Relaxed structures from a DFT study of the Lomer edge dislocation in InAs (F-43m)

They can include metastable forms and reference structures, such as a clean host or a free molecule. Learned potentials proposed many of the starting structures, and made any amorphous part.

A clean dipole's atoms and cell (140 As and 140 In atoms), relaxed in r2SCAN:
280
Lattice="22.1077 -21.6088 -2.1554 20.9363 21.6088 2.2135 0 0 8.6403" pbc="T T T"
In 21.944 -20.863 0.022
As 19.823 -19.317 0.025
As 24.167 -19.307 0.022
In 18.144 -14.726 0.039
In 22.439 -14.679 0.028
In 26.728 -14.637 0.02
As 20.292 -13.178 0.039
As 24.594 -13.075 0.021
As 28.906 -13.048 0.022
In 22.382 -8.514 0.029
In 26.738 -8.263 0.007
In 31.115 -8.275 -0.001
As 7.524 -7.104 0.048
As 20.169 -7.073 0.049
As 24.451 -6.845 0.018
As 33.363 -6.775 0.006
As 28.914 -6.621 0.001
In 10.351 -2.701 0.046
In 6.059 -2.386 0.021
In 25.835 -2.07 0.043
As 15.256 -1.337 0.037
As 8.347 -0.941 -0.008
As 3.954 -0.797 0.021
As 27.596 -0.133 0.043
As 16.04 -13.185 0.069
In 9.586 -8.693 0.058
In 13.857 -8.738 0.068
In 18.118 -8.695 0.052
As 11.725 -7.27 0.064
As 15.966 -7.232 0.062
In 13.155 -2.897 0.084
In 17.456 -2.737 0.055
In 21.484 -2.381 0.055
In 36.108 -2.291 0.07
In 40.446 -2.342 0.074
As 19.229 -0.834 0.055
As 38.341 -0.776 0.071
As 23.433 -0.67 0.051
As 34.031 -0.682 0.068
As 12.816 1.493 0.961
In 26.522 1.13 2.009
As 10.724 2.204 2.043
In 33.4 -5.136 2.134
In 28.854 -4.972 2.147
As 31.217 -3.419 2.059
In 20.122 -17.79 2.179
In 24.419 -17.77 2.178
As 18.016 -16.247 2.189
As 22.301 -16.219 2.184
As 26.63 -16.209 2.172
In 16.056 -11.691 2.218
In 20.338 -11.662 2.201
In 24.643 -11.513 2.18
In 28.921 -11.44 2.163
As 13.921 -10.204 2.226
As 18.185 -10.18 2.213
As 22.446 -10.049 2.19
As 26.766 -9.852 2.168
As 31.122 -9.886 2.161
In 11.666 -5.808 2.225
In 15.824 -5.776 2.226
In 7.605 -5.608 2.204
In 19.999 -5.594 2.228
In 24.27 -5.309 2.187
As 9.697 -4.116 2.21
As 5.659 -3.882 2.185
As 21.956 -3.873 2.215
As 35.785 -3.809 2.217
As 26.355 -3.656 2.158
In 14.718 0.067 2.168
In 8.497 0.574 2.152
In 18.657 0.642 2.217
In 4.176 0.741 2.178
In 22.805 0.783 2.217
In 38.525 0.755 2.235
As 16.355 2.135 2.223
As 6.437 2.254 2.171
As 36.393 2.315 2.245
As 20.602 2.365 2.211
As 24.537 2.741 2.184
In 13.37 6.771 2.156
In 8.938 6.941 2.199
In 17.768 6.893 2.197
In 26.366 6.992 2.246
In 22.032 7.076 2.231
As 11.188 8.428 2.171
As 15.527 8.391 2.186
As 19.848 8.542 2.219
As 24.216 8.511 2.232
In 17.786 13.116 2.202
In 22.13 13.09 2.224
In 13.411 13.19 2.176
As 19.998 14.633 2.216
As 15.653 14.685 2.197
As 24.255 14.675 2.237
In 22.661 19.279 2.233
As 20.547 20.829 2.229
As 13.732 -4.277 2.255
As 17.813 -4.116 2.257
In 34.121 0.81 2.254
As 29.757 2.265 2.284
As 32.206 2.714 2.34
In 34.809 6.967 2.312
In 30.581 7.152 2.307
As 32.745 8.549 2.278
As 28.411 8.577 2.268
In 26.304 13.062 2.254
In 29.694 0.137 4.016
In 21.989 -20.866 4.34
As 19.9 -19.305 4.345
As 24.183 -19.298 4.342
In 22.431 -14.681 4.346
In 26.724 -14.643 4.331
As 24.589 -13.077 4.34
As 28.899 -13.045 4.305
In 26.744 -8.262 4.329
In 31.12 -8.271 4.319
As 33.361 -6.761 4.288
As 28.918 -6.618 4.301
In 6.052 -2.378 4.345
In 25.768 -2.186 4.315
In 31.658 -1.965 4.319
As 3.945 -0.795 4.336
As 27.091 0.069 4.322
In 11.192 3.668 4.289
In 6.654 3.813 4.324
In 28.798 3.95 4.258
As 13.488 5.125 4.321
As 8.953 5.274 4.316
In 15.526 9.979 4.345
In 11.172 10.053 4.319
As 13.372 11.599 4.331
In 18.124 -14.742 4.358
As 16.042 -13.171 4.379
As 20.278 -13.188 4.355
In 9.58 -8.695 4.378
In 13.866 -8.735 4.379
In 18.12 -8.708 4.381
In 22.407 -8.526 4.358
As 11.725 -7.282 4.377
As 15.976 -7.239 4.384
As 7.529 -7.095 4.369
As 20.188 -7.107 4.37
As 24.462 -6.842 4.358
In 13.059 -2.877 4.395
In 10.276 -2.704 4.379
In 17.287 -2.627 4.386
In 21.426 -2.377 4.37
In 36.082 -2.272 4.371
In 40.439 -2.344 4.379
As 15.03 -1.184 4.431
As 8.326 -0.904 4.356
As 19.161 -0.829 4.389
As 38.333 -0.779 4.389
As 23.392 -0.685 4.374
As 34.008 -0.657 4.444
In 15.867 3.656 4.362
In 36.793 3.828 4.391
In 20.183 3.859 4.376
In 24.358 4.128 4.396
As 17.921 5.347 4.369
As 26.588 5.445 4.359
As 22.166 5.571 4.379
In 24.179 10.004 4.405
In 28.369 10.048 4.418
In 19.855 10.073 4.376
As 30.537 11.451 4.431
As 17.684 11.575 4.365
As 22.05 11.559 4.39
As 26.26 11.573 4.413
In 15.804 16.216 4.368
In 20.164 16.172 4.379
In 24.423 16.197 4.397
As 18.05 17.73 4.378
As 22.336 17.758 4.389
As 34.78 5.471 4.468
As 30.635 5.728 4.48
In 32.689 9.987 4.453
In 32.605 4.056 4.594
As 31.256 -3.603 6.412
In 8.934 6.953 6.423
In 20.115 -17.79 6.514
In 24.398 -17.768 6.506
As 18.014 -16.246 6.526
As 22.286 -16.215 6.509
As 26.591 -16.196 6.5
In 16.047 -11.703 6.549
In 20.338 -11.669 6.516
In 24.653 -11.513 6.501
In 28.947 -11.473 6.485
As 13.93 -10.191 6.542
As 18.181 -10.192 6.54
As 22.448 -10.058 6.515
As 26.791 -9.865 6.488
As 31.131 -9.893 6.479
In 11.674 -5.821 6.536
In 15.821 -5.769 6.54
In 7.606 -5.608 6.533
In 20.013 -5.593 6.512
In 24.29 -5.272 6.511
In 33.448 -5.218 6.471
In 28.834 -5.019 6.469
As 13.726 -4.272 6.54
As 9.708 -4.128 6.54
As 17.824 -4.125 6.502
As 5.657 -3.885 6.503
As 21.965 -3.863 6.525
As 35.779 -3.794 6.531
As 26.378 -3.602 6.515
In 4.168 0.733 6.499
In 8.471 0.664 6.505
In 22.723 0.762 6.536
As 10.731 2.198 6.544
As 6.388 2.278 6.491
As 20.516 2.35 6.538
As 28.822 2.557 6.514
In 13.37 6.775 6.487
In 17.77 6.886 6.542
In 26.428 6.925 6.547
In 22.038 7.083 6.525
As 11.187 8.432 6.468
As 15.53 8.389 6.5
As 19.849 8.542 6.532
As 24.258 8.463 6.548
In 17.786 13.114 6.531
In 22.124 13.1 6.546
In 13.406 13.196 6.482
As 19.992 14.639 6.542
As 15.653 14.682 6.529
In 22.654 19.278 6.546
As 20.54 20.828 6.549
In 14.55 0.187 6.639
In 18.561 0.641 6.553
In 38.662 0.732 6.551
In 34.416 0.893 6.6
As 16.245 2.168 6.553
As 36.623 2.343 6.564
As 24.459 2.672 6.552
In 34.817 6.985 6.606
In 30.512 7.145 6.648
As 32.711 8.516 6.611
As 28.386 8.608 6.596
In 26.314 13.063 6.572
As 24.259 14.67 6.555
In 26.605 1.25 6.667
As 32.384 2.481 6.704
In 30.478 0.612 7.379
As 12.02 0.33 7.564
In 31.631 -1.899 8.448
In 10.905 3.911 8.617
As 13.361 5.164 8.637
As 8.762 5.457 8.624
In 11.175 10.035 8.641
As 13.362 11.607 8.648
In 15.718 3.635 8.726
In 6.596 3.817 8.654
In 36.792 3.828 8.744
In 20.127 3.862 8.693
In 28.712 3.962 8.729
In 24.255 4.172 8.666
As 17.835 5.314 8.695
As 22.083 5.61 8.694
In 15.516 9.979 8.663
In 24.183 9.998 8.697
In 19.867 10.065 8.695
As 17.688 11.562 8.686
As 22.056 11.557 8.7
As 26.256 11.577 8.734
In 15.801 16.237 8.684
In 20.161 16.183 8.702
In 24.42 16.196 8.714
As 18.049 17.746 8.701
As 22.338 17.764 8.71
In 32.673 4.082 8.756
As 26.516 5.46 8.752
As 34.816 5.517 8.774
As 30.624 5.675 8.802
In 32.703 10.002 8.753
In 28.365 10.057 8.764
As 30.54 11.452 8.752

A clean dipole's atoms and cell (140 As and 140 In atoms), relaxed in r2SCAN:
280
Lattice="22.2986 -21.5828 -2.1222 20.7616 21.5828 2.2056 0 0 8.6403" pbc="T T T"
In 22.177 -20.834 0.049
As 20.066 -19.283 0.048
As 24.714 -13.047 0.049
In 22.513 -8.434 0.048
In 31.203 -8.269 0.045
In 26.826 -8.228 0.037
As 7.616 -7.1 0.049
As 24.579 -6.737 0.037
As 28.996 -6.607 0.038
In 10.41 -2.693 0.041
In 6.101 -2.382 0.02
In 31.643 -2.069 0.043
In 25.925 -1.919 0.015
As 15.305 -1.339 0.044
As 8.385 -0.946 -0.007
As 3.989 -0.796 0.019
As 23.483 -0.604 0.047
As 24.378 -19.277 0.05
In 18.263 -14.709 0.052
In 22.564 -14.65 0.052
In 26.851 -14.613 0.052
As 16.159 -13.161 0.061
As 20.413 -13.149 0.053
As 29.024 -13.029 0.059
In 13.907 -8.807 0.074
In 9.672 -8.701 0.059
In 18.217 -8.675 0.063
As 11.812 -7.283 0.067
As 16.015 -7.283 0.073
As 20.264 -7.042 0.061
As 33.477 -6.82 0.056
In 13.221 -2.916 0.087
In 17.499 -2.758 0.065
In 21.551 -2.337 0.056
In 36.164 -2.307 0.079
In 40.497 -2.331 0.088
As 19.26 -0.842 0.068
As 34.036 -0.763 0.078
As 38.385 -0.777 0.087
As 12.827 1.48 0.972
In 28.374 3.875 1.121
As 10.729 2.197 2.044
In 20.277 -17.758 2.209
In 24.578 -17.741 2.21
As 18.155 -16.227 2.212
As 22.452 -16.191 2.211
As 26.782 -16.185 2.205
In 16.154 -11.681 2.221
In 20.46 -11.62 2.212
In 24.752 -11.48 2.206
In 29.02 -11.418 2.2
As 13.949 -10.291 2.232
As 18.284 -10.166 2.219
As 22.566 -9.991 2.203
As 31.221 -9.877 2.205
As 26.867 -9.819 2.201
In 11.74 -5.818 2.227
In 15.879 -5.821 2.24
In 7.679 -5.603 2.205
In 20.095 -5.556 2.237
In 33.541 -5.251 2.218
In 24.426 -5.159 2.199
In 28.958 -4.986 2.199
As 9.775 -4.116 2.208
As 5.727 -3.879 2.186
As 22.045 -3.82 2.22
As 35.863 -3.824 2.236
As 31.37 -3.638 2.203
As 26.511 -3.451 2.181
In 14.735 0.049 2.18
In 8.512 0.573 2.152
In 18.658 0.635 2.228
In 4.196 0.743 2.175
In 34.387 0.715 2.239
In 38.64 0.745 2.249
In 22.82 0.826 2.209
In 26.732 1.712 2.163
As 30.279 1.77 2.196
As 16.345 2.13 2.234
As 6.445 2.251 2.171
As 20.576 2.376 2.214
As 24.419 2.844 2.245
In 13.302 6.757 2.163
In 8.871 6.934 2.205
In 17.69 6.882 2.202
In 26.229 7.044 2.163
In 21.899 7.126 2.218
As 11.116 8.413 2.18
As 15.451 8.374 2.195
As 19.724 8.581 2.216
As 24.084 8.555 2.228
In 26.224 13.037 2.242
In 13.329 13.141 2.184
In 17.683 13.114 2.204
In 22.017 13.119 2.219
As 19.88 14.645 2.211
As 15.547 14.665 2.199
As 24.172 14.655 2.227
In 22.525 19.261 2.22
As 20.405 20.806 2.216
As 13.805 -4.288 2.262
As 17.862 -4.145 2.266
As 36.535 2.305 2.254
As 32.527 2.586 2.278
In 30.365 6.922 2.259
In 34.759 6.969 2.264
As 32.546 8.352 2.306
As 28.332 8.547 2.259
As 29.02 -13.023 4.342
In 6.099 -2.371 4.344
In 25.912 -1.918 4.337
As 3.983 -0.793 4.335
As 27.352 0.324 4.321
In 11.158 3.665 4.294
In 6.622 3.811 4.327
As 13.441 5.116 4.328
As 8.911 5.269 4.321
As 26.484 5.552 4.336
In 11.085 10.037 4.328
As 13.29 11.568 4.344
In 22.166 -20.834 4.368
As 20.059 -19.282 4.368
As 24.361 -19.274 4.371
In 18.264 -14.708 4.372
In 22.565 -14.649 4.37
In 26.852 -14.616 4.363
As 16.16 -13.158 4.383
As 20.413 -13.146 4.372
As 24.715 -13.046 4.366
In 13.907 -8.815 4.392
In 9.669 -8.705 4.377
In 18.22 -8.687 4.384
In 22.532 -8.452 4.368
In 31.206 -8.27 4.368
In 26.831 -8.23 4.367
As 11.811 -7.292 4.38
As 16.018 -7.3 4.396
As 7.62 -7.095 4.368
As 20.283 -7.075 4.377
As 33.478 -6.82 4.378
As 24.585 -6.741 4.36
As 29 -6.609 4.361
In 13.125 -2.891 4.402
In 10.339 -2.699 4.379
In 17.349 -2.649 4.396
In 21.517 -2.337 4.381
In 36.162 -2.307 4.398
In 40.496 -2.332 4.407
In 31.642 -2.069 4.362
As 15.091 -1.195 4.441
As 8.373 -0.906 4.357
As 19.211 -0.835 4.396
As 34.035 -0.763 4.396
As 38.383 -0.777 4.406
As 23.457 -0.606 4.373
In 30.02 0.217 4.357
In 15.824 3.641 4.372
In 36.753 3.818 4.416
In 20.118 3.859 4.378
In 32.581 4.091 4.449
In 24.224 4.297 4.41
As 17.856 5.346 4.376
As 30.311 5.368 4.443
As 34.751 5.495 4.423
As 22.009 5.66 4.381
In 15.442 9.96 4.351
In 28.299 10.007 4.419
In 19.75 10.091 4.378
In 24.063 10.05 4.39
As 30.46 11.415 4.423
As 26.192 11.548 4.403
As 17.578 11.579 4.364
As 21.933 11.591 4.378
In 15.698 16.199 4.361
In 20.044 16.177 4.372
In 24.317 16.181 4.387
As 17.926 17.726 4.369
As 22.225 17.74 4.378
In 32.541 9.849 4.461
In 28.381 3.87 5.455
In 8.868 6.947 6.428
In 20.267 -17.759 6.529
In 24.555 -17.738 6.531
As 18.148 -16.227 6.532
As 22.435 -16.187 6.53
As 26.743 -16.172 6.53
In 16.155 -11.679 6.544
In 20.464 -11.622 6.534
In 24.758 -11.481 6.529
In 29.046 -11.453 6.523
As 18.288 -10.167 6.546
As 22.57 -9.992 6.533
As 31.229 -9.888 6.527
As 26.887 -9.838 6.523
In 11.746 -5.833 6.539
In 15.877 -5.815 6.548
In 7.678 -5.605 6.532
In 20.102 -5.564 6.522
In 24.426 -5.158 6.516
In 33.542 -5.248 6.538
In 28.959 -4.984 6.518
As 13.799 -4.288 6.545
As 17.873 -4.153 6.513
As 9.784 -4.131 6.538
As 5.725 -3.883 6.501
As 22.048 -3.823 6.534
As 31.37 -3.636 6.523
As 26.513 -3.451 6.499
In 4.166 0.737 6.497
In 8.479 0.663 6.508
In 22.793 0.827 6.534
In 26.719 1.716 6.485
As 30.281 1.772 6.514
As 6.384 2.272 6.492
As 20.531 2.368 6.544
In 13.299 6.764 6.494
In 17.687 6.879 6.548
In 26.233 7.045 6.483
In 21.9 7.128 6.541
As 11.115 8.419 6.476
As 15.451 8.375 6.506
As 19.722 8.579 6.541
As 24.085 8.555 6.549
In 13.329 13.14 6.508
In 17.683 13.114 6.527
In 22.016 13.118 6.537
As 19.881 14.645 6.532
As 15.547 14.664 6.521
As 24.172 14.653 6.545
In 22.522 19.26 6.538
As 20.403 20.806 6.535
As 13.949 -10.289 6.558
As 35.864 -3.822 6.556
In 14.579 0.174 6.645
In 18.598 0.633 6.562
In 34.387 0.713 6.559
In 38.636 0.744 6.568
As 10.731 2.19 6.553
As 16.258 2.163 6.561
As 36.533 2.305 6.573
As 32.529 2.585 6.596
As 24.4 2.842 6.564
In 30.368 6.927 6.577
In 34.761 6.97 6.585
As 32.549 8.357 6.626
As 28.335 8.55 6.581
In 26.228 13.04 6.561
As 12.04 0.325 7.565
As 27.36 0.325 8.636
In 10.87 3.908 8.622
As 13.316 5.154 8.642
As 8.721 5.45 8.628
In 30.025 0.22 8.675
In 15.675 3.615 8.734
In 6.564 3.816 8.654
In 36.748 3.817 8.736
In 20.073 3.866 8.701
In 24.204 4.294 8.73
As 17.774 5.308 8.7
As 34.746 5.494 8.743
As 26.466 5.551 8.655
As 21.983 5.653 8.7
In 11.086 10.015 8.651
In 15.439 9.951 8.672
In 28.302 10.009 8.741
In 19.755 10.097 8.697
In 24.066 10.052 8.709
As 30.462 11.417 8.746
As 26.194 11.55 8.721
As 13.286 11.559 8.665
As 17.576 11.574 8.685
As 21.937 11.594 8.698
In 15.7 16.201 8.681
In 20.046 16.179 8.693
In 24.315 16.178 8.705
As 17.928 17.728 8.689
As 22.228 17.742 8.699
In 32.576 4.089 8.768
As 30.309 5.371 8.759
In 32.542 9.849 8.784
